Relaxed structures from a DFT study of the reaction Mg(C5H5)2(g) + H* → MgC5H5* + C5H6(g) (exchange with a surface group; the molecule's C atom bonds to the surface group's H atom, and the rest of the molecule stays on the surface) at a surface N adatom on H-covered AlN(0001)-2×2 with N adatoms

They can include metastable forms and reference structures, such as a clean host or a free molecule. Learned potentials proposed many of the starting structures, and made any amorphous part.

A slab (Al48B3F9H15N51), relaxed in r2SCAN+rVV10 with the first 45 atoms held:
126
Lattice="10.7519 0 0 -5.3759 9.3114 0 0 0 30" pbc="T T F"
F 3.006 1.156 6
F 8.248 2.026 6
F -0.502 3.026 6
F -2.37 4.259 6
F 2.872 5.129 6
F 4.874 6.13 6
F 3.006 7.363 6
F -2.504 8.233 6
F -0.502 9.234 6
B 3.584 0 6.457
B -1.792 3.104 6.457
B 3.584 6.208 6.457
H 8.96 0 6.987
H 0.896 1.552 6.987
H 6.272 1.552 6.987
H 3.584 3.104 6.987
H 0.896 4.656 6.987
H 6.272 4.656 6.987
H -1.792 6.208 6.987
H -4.48 7.76 6.987
H 0.896 7.76 6.987
N 3.584 0 7.997
N 8.96 0 7.997
N 0.896 1.552 7.997
N 6.272 1.552 7.997
N -1.792 3.104 7.997
N 3.584 3.104 7.997
N 0.896 4.656 7.997
N 6.272 4.656 7.997
N -1.792 6.208 7.997
N 3.584 6.208 7.997
N -4.48 7.76 7.997
N 0.896 7.76 7.997
Al 1.792 0 8.585
Al 7.168 0 8.585
Al -0.896 1.552 8.585
Al 4.48 1.552 8.585
Al 1.792 3.104 8.585
Al 7.168 3.104 8.585
Al -0.896 4.656 8.585
Al 4.48 4.656 8.585
Al -3.584 6.208 8.585
Al 1.792 6.208 8.585
Al -0.896 7.76 8.585
Al 4.48 7.76 8.585
N 7.172 0.006 10.467
N 9.852 1.545 10.474
N 4.484 1.559 10.463
N 1.796 3.11 10.467
N 7.164 3.097 10.474
N 4.476 4.649 10.474
N -0.892 4.663 10.463
N -3.58 6.214 10.467
N 1.788 6.201 10.474
N -0.9 7.753 10.474
N 4.484 7.766 10.463
N -3.588 9.305 10.474
Al 3.591 0.012 11.084
Al 0.895 1.55 11.066
Al 6.257 1.553 11.103
Al -1.785 3.115 11.084
Al 3.593 3.092 11.103
Al 0.881 4.657 11.103
Al 6.271 4.654 11.066
Al -1.783 6.196 11.103
Al 3.591 6.219 11.084
Al 0.895 7.758 11.066
Al 6.257 7.761 11.103
Al 3.593 9.3 11.103
N 0.897 1.554 12.917
N 6.273 4.658 12.917
N 0.897 7.762 12.917
N 3.598 0.024 12.981
N 6.247 1.551 12.991
N -1.778 3.128 12.981
N 3.596 3.082 12.991
N 0.871 4.655 12.992
N -1.78 6.186 12.992
N 3.598 6.231 12.981
N 6.247 7.759 12.991
N 3.596 9.289 12.991
Al 1.787 0.013 13.542
Al -0.882 1.554 13.542
Al 1.785 3.092 13.548
Al 7.163 3.117 13.542
Al 4.494 4.658 13.542
Al 1.787 6.221 13.542
Al 7.161 6.196 13.548
Al -0.882 7.762 13.542
Al 1.785 9.3 13.548
Al 4.48 1.551 13.712
Al -0.896 4.655 13.713
Al 4.48 7.759 13.713
N 1.776 0.032 15.385
N -0.861 1.554 15.385
N 1.775 3.074 15.39
N 7.152 3.135 15.385
N 4.515 4.658 15.385
N 1.776 6.239 15.385
N 7.151 6.178 15.39
N -0.861 7.762 15.385
N 1.775 9.282 15.389
N 4.481 1.554 15.835
N -0.895 4.657 15.834
N 4.481 7.761 15.835
Al 0.896 1.552 16.018
Al 6.272 4.656 16.018
Al 0.896 7.76 16.018
Al 8.868 0.163 16.148
Al 6.459 1.554 16.148
Al 8.868 2.944 16.148
Al 3.492 3.267 16.148
Al 1.084 4.658 16.148
Al 3.492 6.048 16.148
Al -1.884 6.371 16.147
Al -4.292 7.762 16.148
Al -1.884 9.152 16.148
N 8.066 1.555 17.334
N 2.69 4.659 17.334
N -2.686 7.763 17.333
H 0.893 1.547 17.648
H 6.269 4.65 17.648
H 0.893 7.754 17.648
H 8.066 1.555 18.346
H 2.69 4.659 18.346
H -2.686 7.763 18.346

A slab (Al48B3C10F9H25MgN51), relaxed in r2SCAN+rVV10 with the first 45 atoms held:
147
Lattice="10.7519 0 0 -5.3759 9.3114 0 0 0 30" pbc="T T F"
F 3.006 1.156 6
F 8.248 2.026 6
F -0.502 3.026 6
F -2.37 4.259 6
F 2.872 5.129 6
F 4.874 6.13 6
F 3.006 7.363 6
F -2.504 8.233 6
F -0.502 9.234 6
B 3.584 0 6.457
B -1.792 3.104 6.457
B 3.584 6.208 6.457
H 8.96 0 6.987
H 0.896 1.552 6.987
H 6.272 1.552 6.987
H 3.584 3.104 6.987
H 0.896 4.656 6.987
H 6.272 4.656 6.987
H -1.792 6.208 6.987
H -4.48 7.76 6.987
H 0.896 7.76 6.987
N 3.584 0 7.997
N 8.96 0 7.997
N 0.896 1.552 7.997
N 6.272 1.552 7.997
N -1.792 3.104 7.997
N 3.584 3.104 7.997
N 0.896 4.656 7.997
N 6.272 4.656 7.997
N -1.792 6.208 7.997
N 3.584 6.208 7.997
N -4.48 7.76 7.997
N 0.896 7.76 7.997
Al 1.792 0 8.585
Al 7.168 0 8.585
Al -0.896 1.552 8.585
Al 4.48 1.552 8.585
Al 1.792 3.104 8.585
Al 7.168 3.104 8.585
Al -0.896 4.656 8.585
Al 4.48 4.656 8.585
Al -3.584 6.208 8.585
Al 1.792 6.208 8.585
Al -0.896 7.76 8.585
Al 4.48 7.76 8.585
N 7.169 0.006 10.468
N 9.851 1.549 10.468
N 4.485 1.56 10.461
N 1.796 3.11 10.469
N 7.162 3.1 10.472
N -0.891 4.661 10.461
N 4.474 4.653 10.48
N -3.582 6.208 10.467
N 1.795 6.199 10.479
N -0.898 7.751 10.47
N 4.48 7.763 10.471
N -3.587 9.307 10.467
Al 3.593 0.011 11.078
Al 0.892 1.55 11.064
Al 6.258 1.559 11.107
Al -1.79 3.117 11.086
Al 3.595 3.092 11.105
Al 6.267 4.649 11.077
Al 0.88 4.657 11.105
Al -1.782 6.194 11.1
Al 3.591 6.214 11.105
Al 0.895 7.752 11.065
Al 6.265 7.763 11.088
Al 3.591 9.309 11.092
N 0.889 1.55 12.915
N 6.261 4.648 12.936
N 0.898 7.745 12.918
N 3.6 0.019 12.968
N 6.251 1.555 12.991
N -1.788 3.13 12.979
N 3.6 3.08 12.99
N 0.87 4.655 12.99
N -1.782 6.185 12.979
N 3.601 6.228 13.043
N 6.261 7.765 12.969
N 3.596 9.308 12.974
Al 1.799 0.016 13.532
Al 1.787 3.089 13.534
Al 7.162 6.193 13.529
Al -0.888 7.758 13.54
Al 1.781 9.296 13.525
Al -0.892 1.573 13.552
Al 7.168 3.113 13.577
Al 4.495 4.624 13.582
Al 1.763 6.208 13.566
Al 4.479 1.541 13.724
Al -0.906 4.651 13.728
Al 4.507 7.805 13.656
N 1.782 0.03 15.382
N -0.875 1.569 15.406
N 1.771 3.049 15.355
N 7.148 3.139 15.431
N 7.139 6.177 15.358
N -0.86 7.752 15.382
N 1.77 9.252 15.351
N 4.484 4.639 15.477
N 1.783 6.208 15.453
N 4.482 1.529 15.742
N -0.904 4.663 15.745
N 4.512 7.81 15.746
Al 3.572 6.186 15.848
Al 0.891 1.548 15.954
Al 0.884 7.763 16.036
Al 8.839 0.175 16.126
Al 6.438 1.524 16.127
Al 6.284 4.67 16.054
Al -1.886 6.351 16.121
Al -4.265 7.755 16.128
Al 3.459 3.197 16.237
Al 1.041 4.599 16.179
Al -1.872 9.157 16.158
Al 8.872 2.956 16.259
N 8.008 1.464 17.316
N -2.694 7.737 17.312
N 2.368 4.187 17.512
H 0.899 1.563 17.623
H 6.354 4.818 17.662
H 0.887 7.821 17.656
H 2.731 4.817 18.228
H 7.964 1.459 18.325
H 5.704 2.622 18.302
H 8.432 3.977 18.315
H -2.687 7.715 18.325
H 4.23 0.342 18.49
H -0.519 5.965 18.651
C -1.369 3.894 18.841
C 4.83 2.45 18.918
Mg 1.593 2.893 18.94
C 4.035 1.287 18.986
C -0.507 4.986 19.116
C -1.045 2.851 19.74
H 9.208 1.898 19.839
C 4.391 3.346 19.907
C 3.091 1.46 20.026
H 4.808 4.324 20.099
C 0.345 4.622 20.167
H 2.437 0.693 20.424
C 3.327 2.745 20.601
C 0.006 3.292 20.563
H 1.089 5.255 20.631
H 0.411 2.752 21.408
H 2.827 3.151 21.468

A slab (Al48B3C10F9H25MgN51), relaxed in r2SCAN+rVV10 with the first 45 atoms held:
147
Lattice="10.7519 0 0 -5.3759 9.3114 0 0 0 30" pbc="T T F"
F 3.006 1.156 6
F 8.248 2.026 6
F -0.502 3.026 6
F -2.37 4.259 6
F 2.872 5.129 6
F 4.874 6.13 6
F 3.006 7.363 6
F -2.504 8.233 6
F -0.502 9.234 6
B 3.584 0 6.457
B -1.792 3.104 6.457
B 3.584 6.208 6.457
H 8.96 0 6.987
H 0.896 1.552 6.987
H 6.272 1.552 6.987
H 3.584 3.104 6.987
H 0.896 4.656 6.987
H 6.272 4.656 6.987
H -1.792 6.208 6.987
H -4.48 7.76 6.987
H 0.896 7.76 6.987
N 3.584 0 7.997
N 8.96 0 7.997
N 0.896 1.552 7.997
N 6.272 1.552 7.997
N -1.792 3.104 7.997
N 3.584 3.104 7.997
N 0.896 4.656 7.997
N 6.272 4.656 7.997
N -1.792 6.208 7.997
N 3.584 6.208 7.997
N -4.48 7.76 7.997
N 0.896 7.76 7.997
Al 1.792 0 8.585
Al 7.168 0 8.585
Al -0.896 1.552 8.585
Al 4.48 1.552 8.585
Al 1.792 3.104 8.585
Al 7.168 3.104 8.585
Al -0.896 4.656 8.585
Al 4.48 4.656 8.585
Al -3.584 6.208 8.585
Al 1.792 6.208 8.585
Al -0.896 7.76 8.585
Al 4.48 7.76 8.585
N 7.169 0.001 10.468
N 9.856 1.547 10.468
N 4.481 1.562 10.461
N 1.795 3.114 10.469
N 7.162 3.098 10.469
N -0.889 4.663 10.461
N 4.469 4.654 10.483
N -3.58 6.212 10.464
N 1.792 6.199 10.478
N -0.894 7.751 10.473
N 4.48 7.76 10.47
N -3.586 9.308 10.47
Al 3.595 0.009 11.08
Al 0.898 1.555 11.066
Al 6.255 1.553 11.095
Al -1.785 3.117 11.079
Al 3.588 3.092 11.111
Al 0.882 4.662 11.114
Al 6.267 4.652 11.061
Al -1.781 6.195 11.102
Al 3.581 6.218 11.109
Al 0.898 7.747 11.078
Al 6.263 7.763 11.089
Al 3.593 9.307 11.088
N 0.902 1.559 12.918
N 6.263 4.653 12.912
N 0.905 7.739 12.938
N 3.605 0.015 12.971
N 6.246 1.546 12.974
N -1.783 3.123 12.968
N 3.591 3.08 13.004
N 0.868 4.664 13.001
N -1.783 6.185 12.981
N 3.585 6.234 13.047
N 6.258 7.766 12.97
N 3.601 9.304 12.969
Al 1.801 0.018 13.53
Al -0.88 1.565 13.534
Al 7.161 3.109 13.529
Al 7.16 6.193 13.524
Al -0.884 7.754 13.546
Al 1.789 9.298 13.523
Al 1.773 3.108 13.57
Al 4.498 4.639 13.553
Al 1.755 6.2 13.624
Al 4.485 1.538 13.713
Al -0.904 4.649 13.735
Al 4.503 7.8 13.661
N 1.791 0.033 15.376
N -0.852 1.556 15.385
N 1.747 3.091 15.4
N 7.13 3.123 15.369
N 4.505 4.654 15.424
N 7.125 6.172 15.356
N -0.851 7.742 15.389
N 1.793 9.274 15.35
N 1.776 6.207 15.54
N -0.947 4.642 15.723
N 4.493 1.529 15.762
N 4.511 7.808 15.764
Al 3.578 6.168 15.889
Al 0.91 1.555 15.971
Al 6.286 4.648 16.024
Al 8.859 0.185 16.126
Al 6.453 1.534 16.124
Al 8.862 2.963 16.115
Al 3.491 3.207 16.139
Al -1.896 6.332 16.104
Al -4.268 7.759 16.122
Al 0.892 7.8 16.056
Al -1.872 9.14 16.159
Al 1.047 4.613 16.408
N 8.055 1.55 17.307
N -2.704 7.724 17.302
N 2.623 4.117 17.536
H 0.988 1.531 17.638
H 6.327 4.668 17.648
H 0.873 8.091 17.647
H -0.482 6.253 17.96
H 8.029 1.548 18.32
H -1.42 3.709 18.346
H 3.048 4.707 18.252
H -2.679 7.7 18.314
H 4.289 0.26 18.481
C -0.019 5.459 18.533
C -0.541 4.161 18.788
Mg 2.083 2.694 18.961
H 5.33 2.677 19.048
C 3.89 0.974 19.19
C 4.492 2.203 19.543
C 0.928 5.747 19.545
H 1.474 6.675 19.637
C 0.121 3.64 19.912
C 2.833 0.719 20.103
H -3.17 9.151 20.13
H -0.135 2.715 20.416
C 1.026 4.638 20.381
C 3.81 2.715 20.664
C 2.791 1.793 21.02
H 4.036 3.641 21.173
H 1.658 4.555 21.252
H 2.108 1.89 21.851

A slab (Al48B3C5F9H19MgN51), relaxed in r2SCAN+rVV10 with the first 45 atoms held:
136
Lattice="10.7519 0 0 -5.3759 9.3114 0 0 0 30" pbc="T T F"
F 3.006 1.156 6
F 8.248 2.026 6
F -0.502 3.026 6
F -2.37 4.259 6
F 2.872 5.129 6
F 4.874 6.13 6
F 3.006 7.363 6
F -2.504 8.233 6
F -0.502 9.234 6
B 3.584 0 6.457
B -1.792 3.104 6.457
B 3.584 6.208 6.457
H 8.96 0 6.987
H 0.896 1.552 6.987
H 6.272 1.552 6.987
H 3.584 3.104 6.987
H 0.896 4.656 6.987
H 6.272 4.656 6.987
H -1.792 6.208 6.987
H -4.48 7.76 6.987
H 0.896 7.76 6.987
N 3.584 0 7.997
N 8.96 0 7.997
N 0.896 1.552 7.997
N 6.272 1.552 7.997
N -1.792 3.104 7.997
N 3.584 3.104 7.997
N 0.896 4.656 7.997
N 6.272 4.656 7.997
N -1.792 6.208 7.997
N 3.584 6.208 7.997
N -4.48 7.76 7.997
N 0.896 7.76 7.997
Al 1.792 0 8.585
Al 7.168 0 8.585
Al -0.896 1.552 8.585
Al 4.48 1.552 8.585
Al 1.792 3.104 8.585
Al 7.168 3.104 8.585
Al -0.896 4.656 8.585
Al 4.48 4.656 8.585
Al -3.584 6.208 8.585
Al 1.792 6.208 8.585
Al -0.896 7.76 8.585
Al 4.48 7.76 8.585
N 7.172 0.007 10.467
N 9.852 1.545 10.474
N 4.484 1.558 10.463
N 1.796 3.11 10.466
N 7.164 3.097 10.474
N 4.477 4.649 10.473
N -0.893 4.663 10.463
N -3.58 6.214 10.467
N 1.788 6.201 10.473
N -0.9 7.753 10.474
N 4.484 7.767 10.463
N -3.588 9.304 10.474
Al 3.59 0.012 11.085
Al 0.895 1.549 11.065
Al 6.257 1.554 11.105
Al -1.785 3.115 11.085
Al 3.593 3.092 11.102
Al 0.881 4.657 11.101
Al 6.272 4.654 11.066
Al -1.783 6.196 11.104
Al 3.591 6.219 11.083
Al 0.895 7.76 11.065
Al 6.257 7.761 11.105
Al 3.592 9.299 11.105
N 0.896 1.551 12.915
N 6.276 4.658 12.917
N 0.896 7.765 12.915
N 3.596 0.025 12.984
N 6.246 1.553 12.994
N -1.777 3.127 12.983
N 3.597 3.083 12.989
N 0.871 4.655 12.988
N -1.779 6.186 12.993
N 3.599 6.23 12.978
N 6.246 7.758 12.994
N 3.595 9.288 12.994
Al 1.786 0.012 13.544
Al -0.882 1.553 13.544
Al 1.786 3.09 13.54
Al 7.164 3.117 13.544
Al 4.495 4.658 13.541
Al 1.788 6.223 13.534
Al 7.163 6.196 13.549
Al -0.882 7.764 13.544
Al 1.784 9.301 13.551
Al 4.478 1.554 13.717
Al -0.894 4.655 13.714
Al 4.478 7.756 13.717
N 1.773 0.029 15.389
N -0.861 1.55 15.389
N 1.77 3.062 15.378
N 7.157 3.136 15.388
N 4.528 4.658 15.381
N 7.155 6.178 15.392
N 1.772 6.251 15.372
N -0.861 7.766 15.388
N 1.772 9.284 15.394
N 4.478 1.558 15.838
N -0.89 4.658 15.832
N 4.478 7.756 15.838
Al 0.896 1.551 16.015
Al 6.276 4.656 16.018
Al 0.896 7.76 16.016
Al 8.867 0.159 16.148
Al 6.456 1.558 16.148
Al 8.873 2.945 16.148
Al 1.105 4.658 16.129
Al 3.479 6.027 16.15
Al -1.879 6.37 16.147
Al -4.296 7.758 16.148
Al -1.885 9.156 16.148
Al 3.478 3.289 16.151
N 8.066 1.555 17.338
N 2.684 4.659 17.323
N -2.685 7.762 17.338
H 0.904 1.571 17.654
H 6.271 4.652 17.654
H 0.902 7.731 17.653
H 8.064 1.556 18.351
H -2.687 7.763 18.351
Mg 2.369 4.668 19.218
H -0.184 5.723 20.464
H 0.203 3.064 20.586
C 0.933 3.824 20.821
C 0.731 5.226 20.752
C 1.937 5.864 21.139
C 2.266 3.593 21.249
H 2.095 6.93 21.205
H 2.718 2.628 21.42
C 2.887 4.856 21.447
H 3.894 5.019 21.803
